Relaxed structures from a DFT study of an O vacancy near the interface of orthorhombic Hf0.5Zr0.5O2(100) on amorphous Al2O3

They can include metastable forms and reference structures, such as a clean host or a free molecule. Learned potentials proposed many of the starting structures, and made any amorphous part.

A periodic cell (Al108Hf50O361Zr50, charge +1, net moment 1 μB), relaxed in HSE06:
569
Lattice="11.3553 11.343 0 -11.2586 11.343 0 0 0 24.4208" pbc="T T T"
O -7.688 8.177 0.113
O 3.612 8.17 0.119
O -3.782 8.681 0.103
O 7.532 8.674 0.107
O -6.824 10.775 0.091
O 4.483 10.77 0.1
O -5.047 12.935 0.107
O 6.254 12.94 0.101
O -4.148 15.308 0.074
O 7.157 15.311 0.066
O 1.378 3.392 0.17
O -2.68 6.107 0.165
O 1.441 14.739 0.184
O -6.558 15.833 0.234
O 4.747 15.838 0.232
O -2.63 17.45 0.175
O -1.236 10.072 0.387
O 10.073 10.076 0.388
O -0.172 6.458 0.513
O -9.499 10.992 0.519
O 1.81 10.991 0.511
O -2.301 13.527 0.472
O 9.015 13.527 0.482
O -0.124 17.805 0.521
Zr -4.898 11.105 0.945
Zr 6.411 11.111 0.949
Zr -2.439 4.251 1.148
Zr 4.146 6.38 1.056
Zr -9.347 12.983 1.135
Zr 1.961 12.98 1.14
Zr 4.193 17.728 1.053
Zr -0.207 8.312 1.226
Zr -2.391 15.598 1.154
Zr -0.158 19.664 1.228
Hf 1.075 5.065 1.417
Hf 1.123 16.411 1.422
Hf -3.754 7.214 1.499
Hf -8.062 9.732 1.459
Hf 3.245 9.73 1.464
Hf -1.396 11.962 1.549
Hf 9.916 11.962 1.547
Hf -5.719 14.383 1.468
Hf 5.587 14.388 1.465
Hf -3.706 18.558 1.507
O -7.481 13.17 1.806
O 3.826 13.172 1.81
O -3.154 10.961 1.96
O 8.156 10.961 1.962
O -0.66 4.05 2.077
O 1.532 8.614 2.073
O -0.612 15.392 2.079
O 1.584 19.952 2.073
O -5.38 6.19 2.235
O 5.925 6.191 2.243
O -1.859 7.928 2.415
O -1.808 19.269 2.421
O 0.415 1.145 2.489
O 2.795 5.647 2.522
O -6.223 10.219 2.462
O 5.084 10.219 2.467
O 0.458 12.489 2.487
O 2.845 16.992 2.523
O -3.953 14.76 2.571
O 7.355 14.76 2.563
O -7.452 8.006 2.733
O 3.852 8.007 2.736
O -5.206 12.564 2.712
O 6.101 12.565 2.707
O 1.625 3.405 2.787
O -2.941 5.673 2.791
O 1.67 14.75 2.796
O -2.894 17.016 2.8
O -0.758 10.299 2.87
O -0.7 21.636 2.865
O 0.38 6.42 3.09
O -4.207 8.553 3.095
O 7.102 8.554 3.101
O -8.658 10.951 3.114
O 2.644 10.96 3.109
O 0.431 17.757 3.102
O -1.866 13.126 3.203
O 9.446 13.123 3.204
O -6.377 15.3 3.216
O 4.929 15.301 3.215
Zr -2.515 9.658 3.703
Zr 8.799 9.658 3.703
Zr -6.912 11.978 3.724
Zr 4.393 11.982 3.721
Zr -0.159 2.893 3.775
Zr 2.11 7.431 3.784
Zr -0.114 14.238 3.778
Zr 2.163 18.772 3.784
Zr -4.716 5.133 3.857
Zr -4.668 16.474 3.862
Hf 3.074 4.086 4.112
Hf -1.422 6.372 4.07
Hf -5.977 8.651 4.083
Hf 5.329 8.652 4.083
Hf -10.501 10.898 4.095
Hf 0.8 10.9 4.096
Hf -3.701 13.19 4.078
Hf 7.609 13.19 4.071
Hf 3.122 15.432 4.114
Hf -1.373 17.714 4.076
O -3.567 11.123 4.633
O 7.735 11.121 4.625
O -8.063 13.369 4.631
O 3.242 13.373 4.633
O -1.282 4.346 4.665
O -5.848 6.621 4.705
O 5.46 6.621 4.711
O 0.959 8.868 4.653
O -1.24 15.687 4.671
O 1.01 20.208 4.652
O 0.161 1.285 5.122
O 2.421 5.83 5.121
O -2.082 8.106 5.083
O -6.607 10.392 5.115
O 4.697 10.394 5.111
O 0.203 12.63 5.121
O 2.468 17.174 5.125
O -2.034 19.448 5.088
O -4.316 14.883 5.19
O 6.993 14.882 5.178
O 1.324 3.547 5.409
O -3.202 5.833 5.375
O -7.741 8.125 5.382
O 3.562 8.126 5.38
O -0.919 10.372 5.445
O -5.441 12.641 5.38
O 5.864 12.643 5.373
O 1.368 14.895 5.415
O -3.155 17.176 5.384
O -0.87 21.715 5.433
O -0.167 6.581 5.803
O -4.668 8.866 5.795
O 6.636 8.865 5.798
O -9.204 11.094 5.83
O 2.101 11.101 5.823
O -2.405 13.382 5.824
O 8.907 13.382 5.815
O -6.903 15.646 5.841
O 4.405 15.652 5.839
O -0.122 17.923 5.813
Zr -2.551 4.088 6.403
Zr 4.233 6.364 6.402
Zr -0.297 8.632 6.398
Zr -4.791 10.9 6.388
Zr 6.52 10.902 6.379
Zr -9.297 13.129 6.402
Zr 2 13.132 6.4
Zr -2.508 15.43 6.41
Zr 4.283 17.71 6.404
Zr -0.238 19.977 6.393
Hf 0.966 5.145 6.716
Hf -3.537 7.424 6.707
Hf -8.042 9.697 6.739
Hf 3.258 9.702 6.73
Hf -1.282 11.96 6.722
Hf 10.043 11.967 6.71
Hf -5.759 14.219 6.747
Hf 5.549 14.224 6.735
Hf 1.015 16.493 6.725
Hf -3.49 18.769 6.71
O -0.722 3.995 7.304
O -5.222 6.274 7.254
O 6.083 6.279 7.265
O 1.532 8.606 7.306
O -2.992 10.832 7.321
O 8.33 10.835 7.297
O -7.471 13.068 7.308
O 3.83 13.082 7.303
O -0.678 15.344 7.31
O 1.589 19.934 7.305
O 0.468 1.118 7.731
O 2.733 5.671 7.704
O 0.5 12.462 7.725
O 7.317 14.757 7.743
O 2.784 17.014 7.709
O -1.778 7.956 7.759
O -6.25 10.208 7.793
O 5.049 10.212 7.778
O -3.991 14.764 7.766
O -1.724 19.304 7.762
O -2.849 5.677 7.982
O -7.402 7.958 8.005
O 3.896 7.958 7.992
O -0.664 10.205 8.039
O -5.11 12.501 8.046
O 6.194 12.502 8.033
O -2.806 17.025 7.994
O -0.591 21.551 8.02
O 1.614 3.396 8.053
O 1.662 14.737 8.059
O 0.389 6.304 8.444
O -4.129 8.521 8.451
O 7.185 8.538 8.451
O -8.605 10.81 8.499
O 2.691 10.835 8.488
O -1.852 13.125 8.482
O 9.469 13.117 8.47
O -6.347 15.338 8.489
O 4.963 15.334 8.488
O 0.436 17.639 8.465
Zr -0.189 2.865 9.044
Zr -4.666 5.163 9.005
Zr 2.122 7.381 8.995
Zr 8.883 9.714 9.046
Zr -6.859 11.919 9.047
Zr 4.438 11.94 9.027
Zr -0.154 14.217 9.041
Zr -4.621 16.499 9.01
Zr 2.178 18.729 9.009
Zr -2.457 9.705 9.084
Hf -10.466 10.814 9.299
Hf 0.823 10.823 9.287
Hf 3.107 4 9.36
Hf -1.413 6.386 9.351
Hf -5.912 8.568 9.404
Hf 5.389 8.59 9.367
Hf -3.644 13.192 9.427
Hf 7.669 13.201 9.395
Hf 3.159 15.356 9.353
Hf -1.372 17.739 9.358
O -5.917 6.532 9.834
O 5.404 6.55 9.83
O 0.973 8.824 9.937
O 7.725 11.156 9.936
O -8.045 13.31 9.937
O 0.985 20.15 9.932
O -1.224 4.365 9.992
O -3.57 11.172 9.985
O 3.277 13.33 9.96
O -1.179 15.716 10.01
O 2.466 5.732 10.237
O 2.524 17.078 10.238
O 0.214 1.193 10.302
O 0.247 12.545 10.289
O 7.129 14.943 10.308
O -1.981 8.111 10.416
O -4.23 14.93 10.361
O -1.976 19.47 10.419
O -3.219 5.885 10.544
O -6.542 10.326 10.511
O 4.735 10.354 10.464
O 3.548 8.061 10.634
O -0.979 10.429 10.637
O 10.319 10.436 10.622
O -3.185 17.225 10.553
O 1.329 3.485 10.722
O -7.771 8.062 10.664
O -5.507 12.684 10.722
O 5.824 12.705 10.729
O 1.357 14.841 10.716
O -4.498 8.894 11.004
O 6.714 8.876 11.032
O 8.963 13.36 11.144
O -0.14 6.62 11.173
O -9.177 10.927 11.189
O 2.108 10.956 11.188
O -2.358 13.368 11.177
O -6.885 15.576 11.229
O -0.155 17.965 11.201
O 4.432 15.566 11.251
Zr -9.366 12.904 11.522
Zr 1.907 12.94 11.51
Zr -2.671 4.138 11.641
Zr 4.145 6.279 11.602
Zr -0.23 8.754 11.65
Zr 6.56 10.866 11.64
Zr 4.151 17.621 11.64
Zr -4.776 10.853 11.7
Zr -2.63 15.505 11.661
Zr -0.207 20.103 11.651
Hf 0.851 5.073 11.89
Hf 0.831 16.4 11.903
Hf -3.428 7.402 11.957
Hf 3.363 9.566 12.006
Hf -3.4 18.759 11.956
Hf -7.908 9.538 12.116
Hf -1.239 11.947 12.182
Hf 10.085 11.971 12.166
Hf 5.312 14.04 12.244
Hf -5.909 14.075 12.221
O -5.407 6.851 12.336
O 5.943 6.699 12.384
O -0.825 4.153 12.638
O 2.415 5.975 12.729
O -2.843 10.662 12.714
O 8.447 10.731 12.704
O -0.821 15.46 12.673
O 2.39 17.284 12.723
O 1.543 8.55 12.806
O -7.828 13.322 12.754
O 3.416 13.313 12.791
O 1.545 19.883 12.789
O 0.408 1.663 12.927
O 0.441 12.994 12.925
O 7.124 14.606 12.939
O -4.139 14.736 12.989
O -3.029 5.663 13.086
O -1.623 8.064 13.116
O -0.131 10.357 13.105
O -2.92 17.078 13.126
O -1.653 19.463 13.14
O -0.136 21.702 13.102
O -6.091 9.79 13.187
O 5.979 12.029 13.239
O -5.124 12.253 13.21
O -7.495 7.709 13.428
O 3.927 7.806 13.371
O 7.244 8.408 13.734
O -3.909 8.221 13.84
O -1.86 2 13.893
Al -0.324 3.011 13.931
O 1.392 3.906 13.899
Al -5.681 7.799 13.891
O -8.433 10.438 13.9
O 3.026 10.382 13.909
O -1.81 13.282 13.916
O 1.395 15.244 13.896
Al 2.176 7.187 14.047
Al 5.647 7.613 13.961
Al -0.288 14.317 13.96
Al 2.15 18.512 14.046
Al -2.633 9.484 14.08
Al 8.636 9.541 14.066
Al 2.893 2.892 14.181
Al 1.275 9.918 14.18
Al 2.895 14.255 14.205
O -6.829 15.109 14.158
O 4.434 15.123 14.159
Al 1.25 21.259 14.191
Al -3.32 14.028 14.363
Al 7.975 14.06 14.36
O 0.359 6.42 14.49
O 0.328 17.729 14.472
Al -3.637 5.744 14.742
Al -1.121 7.346 14.729
Al -1.111 18.718 14.738
O -5.394 6.07 14.785
Al -4.858 11.65 14.839
Al -3.534 16.997 14.771
O 5.961 6.02 14.857
Al 6.391 11.641 14.892
Al -7.095 9.939 15.012
Al 4.479 5.111 15.243
Al 4.084 9.868 15.242
Al 4.504 16.514 15.206
O 2.804 5.83 15.338
O 1.738 8.448 15.298
O -3.535 10.518 15.258
O 7.748 10.545 15.287
O 2.789 17.164 15.344
O 1.627 19.773 15.288
O -3.222 4.134 15.399
Al 0.992 4.988 15.398
O -1.239 9.042 15.374
O -3.112 15.425 15.438
Al 0.999 16.322 15.408
O -1.248 20.415 15.396
O -6.038 8.517 15.493
O 5.248 8.506 15.49
O -4.243 13.124 15.496
O 7.023 13.136 15.467
O -8.938 13.45 15.541
O -0.49 3.906 15.571
O -10.535 10.976 15.631
O 0.83 10.96 15.633
O 2.295 13.478 15.558
O -0.439 15.192 15.609
O -2.376 6.584 15.72
O -2.382 17.974 15.726
O -6.247 11.316 15.801
O 5.016 11.268 15.868
O -8.068 9.932 16.53
Al -9.601 12.241 16.504
Al -1.936 4.002 16.635
Al -0.289 9.975 16.565
Al 1.661 12.28 16.551
Al -0.25 21.312 16.581
O 3.182 9.939 16.73
Al -1.856 15.265 16.709
Al 2.251 19.984 16.95
O 4.436 4.86 16.991
Al -5.196 8.139 17.003
Al 6.119 8.149 17.038
Al 2.178 8.594 17.026
Al -3.106 10.282 16.955
Al 8.207 10.303 16.977
O 4.474 16.242 16.958
O -2.225 2.329 17.236
O 1.187 5.241 17.222
Al -3.923 13.315 17.191
Al 7.378 13.334 17.169
O 1.206 16.59 17.226
O -3.455 8.607 17.32
O 7.85 8.627 17.341
O -2.178 13.626 17.346
O -4.665 6.449 17.421
O -1.507 10.872 17.413
O 9.81 10.91 17.441
Al 2.932 5.641 17.532
Al -6.967 10.998 17.493
Al 2.958 17.013 17.495
O -4.625 17.802 17.457
Al 4.315 11.051 17.582
O 0.471 1.387 17.744
Al -2.761 6.866 17.677
O -3.979 11.616 17.736
Al -2.704 18.218 17.682
O 3.112 7.358 17.804
O 0.67 9.137 17.803
O 7.346 11.649 17.764
O 0.465 12.668 17.804
O 3.137 18.733 17.773
O 0.757 20.519 17.805
O -5.957 9.422 17.932
O -8.471 11.978 17.85
O 2.841 12.082 17.869
O -4.801 14.565 17.872
O 6.487 14.568 17.855
Al -5.316 16.19 17.936
Al 5.975 16.197 17.907
O -2.327 5.068 17.98
O 5.352 9.427 17.953
O -2.251 16.418 17.986
Al -1.196 1.214 18.181
O -0.991 7.126 18.28
Al -1.203 12.459 18.328
O -0.939 18.511 18.255
Al 0.216 5.841 18.6
Al 0.251 17.214 18.594
O -6.205 11.651 19.007
O 5.108 11.666 19.043
Al -9.626 12.418 19.169
Al 1.675 12.449 19.203
O 3.098 5.332 19.339
Al 0.016 8.32 19.314
O 3.15 16.701 19.312
Al 0.086 19.694 19.307
Al -4.382 11.462 19.446
O 1.211 7 19.483
Al 6.936 11.457 19.486
O 1.258 18.359 19.478
Al -6.3 9.222 19.62
Al 4.999 9.203 19.637
O -3.332 6.799 19.72
O -5.407 16.266 19.696
O 5.903 16.275 19.673
O -3.275 18.142 19.729
O -1.136 2.098 19.755
O 1.666 2.83 19.753
O -0.46 4.716 19.768
Al 3.054 7.234 19.798
O -8.079 9.206 19.849
O -1.046 13.499 19.819
O 1.721 14.204 19.762
O -0.404 16.108 19.793
Al 3.1 18.598 19.766
O -6.312 7.483 19.868
O 4.992 7.467 19.889
O 3.219 9.193 19.857
O -2.407 11.556 19.904
Al -2.27 5.134 19.953
O -10.791 11.181 19.977
O 0.53 11.182 20.002
Al -2.214 16.491 19.973
O -1.494 8.903 20.142
O 8.787 11.505 20.058
O -1.432 20.247 20.147
O -3.193 3.699 20.317
Al 3.042 3.861 20.271
Al -5.005 6.453 20.345
O -3.148 15.062 20.326
Al 3.098 15.239 20.26
Al 0.065 3.179 20.405
Al 6.31 6.445 20.359
O -4.878 10.036 20.357
O 6.398 10.024 20.374
Al -6.842 12.412 20.449
O -4.419 12.968 20.363
O 6.84 12.984 20.377
O -6.811 14.166 20.356
O 4.489 14.189 20.363
Al 0.141 14.582 20.441
O -8.515 11.881 20.507
O 2.803 11.886 20.52
Al 4.48 12.437 20.483
Al -4.984 14.713 20.511
Al 6.317 14.729 20.5
Al 8.629 13.312 20.642
Al -2.644 13.351 20.639
Al -1.048 10.579 20.669
Al 10.232 10.597 20.668
Al -9.259 10.236 20.752
Al 2.05 10.236 20.758
O 0.806 8.937 20.974
O 0.87 20.283 20.977
Al -2.41 7.691 21.15
Al -2.353 19.044 21.158
O -1.985 5.989 21.562
O -1.943 17.341 21.583
O 3.027 7.168 21.814
O 3.08 18.522 21.808
O 2.558 15.65 21.95
O 2.496 4.285 21.951
O -3.571 8.709 22.038
O 7.735 8.709 22.043
O -6.273 11.639 21.964
O 5.036 11.642 21.99
O 0.195 2.748 22.117
O -4.894 6.258 22.083
Al -4.998 10.305 22.112
Al 6.307 10.299 22.125
O 0.272 14.124 22.145
O -4.842 17.592 22.095
O -5.012 14.851 22.313
O 6.283 14.872 22.305
O 0.463 6.352 22.448
Al 0.263 8.108 22.416
O -8.532 10.098 22.422
O 2.776 10.089 22.426
O -1.039 10.567 22.417
O 10.289 10.565 22.419
O -2.512 13.404 22.405
O 8.777 13.408 22.408
Al 0.313 19.463 22.415
O -6.016 8.895 22.549
O 0.511 17.706 22.453
O 5.291 8.886 22.564
Al 2.119 5.895 22.657
Al 2.171 17.257 22.655
Al 3.589 8.548 22.814
Al -7.718 8.557 22.805
Al 1.766 2.97 22.922
O -1.449 7.982 22.898
Al 1.846 14.335 22.935
O -1.397 19.334 22.907
Al -4.722 7.784 23.112
Al 6.59 7.777 23.121
Al -7.63 11.481 23.113
Al 3.672 11.477 23.125
Al -1.252 5.997 23.294
Al -1.2 17.349 23.306
Al -1.133 2.468 23.423
Al -2.473 9.577 23.41
Al 8.838 9.579 23.415
O -3.89 10.868 23.393
O 7.416 10.864 23.406
O -8.542 12.941 23.393
O 2.776 12.947 23.402
Al -3.935 13.833 23.431
Al -1.069 13.819 23.424
Al 7.345 13.844 23.413
Al -5.2 16.319 23.423
Al 6.103 16.33 23.419
O -1.274 4.223 23.782
O 0.8 8.94 23.835
Al 0.229 10.677 23.827
O -1.224 15.571 23.791
O 0.855 20.284 23.84
Al 0.284 22.021 23.824
O -0.176 1.095 24.237
O -0.131 12.437 24.239
O -5.386 6.688 24.338
O 5.923 6.683 24.347
O 2.423 5.825 24.38
O 2.469 17.176 24.381
